Relaxed crystal structures

GaSbS3 (Cmc21), relaxed in HSE06+D3:
{"group": "Cmc2_1", "cell": {"a": 3.546, "b": 18.856, "c": 6.325}, "sites": [["Ga", "4a", 0, 0.1378, 0], ["Sb", "4a", 0, 0.3418, -0.0149], ["S", "4a", 0, 0.0777, 0.3278], ["S", "4a", 0, 0.2768, 0.5884], ["S", "4a", 0, 0.4223, 0.3208]]}

InSbS3 (Cmc21), relaxed in HSE06+D3:
{"group": "Cmc2_1", "cell": {"a": 3.753, "b": 18.509, "c": 6.488}, "sites": [["In", "4a", 0, 0.1567, 0], ["Sb", "4a", 0, 0.3537, -0.0057], ["S", "4a", 0, 0.0732, 0.3289], ["S", "4a", 0, 0.256, 0.6427], ["S", "4a", 0, 0.4178, 0.3366]]}

GaAsS3 (Cmc21), relaxed in HSE06+D3:
{"group": "Cmc2_1", "cell": {"a": 3.488, "b": 17.898, "c": 6.045}, "sites": [["Ga", "4a", 0, 0.1615, 0], ["As", "4a", 0, 0.3512, -0.0039], ["S", "4a", 0, 0.0794, 0.3291], ["S", "4a", 0, 0.2558, 0.6434], ["S", "4a", 0, 0.412, 0.3359]]}

GaAsSe3 (Cmc21), relaxed in HSE06+D3:
{"group": "Cmc2_1", "cell": {"a": 3.672, "b": 18.569, "c": 6.299}, "sites": [["Ga", "4a", 0, 0.1612, 0], ["As", "4a", 0, 0.3502, -0.0021], ["Se", "4a", 0, 0.0777, 0.331], ["Se", "4a", 0, 0.2531, 0.6531], ["Se", "4a", 0, 0.4146, 0.3409]]}
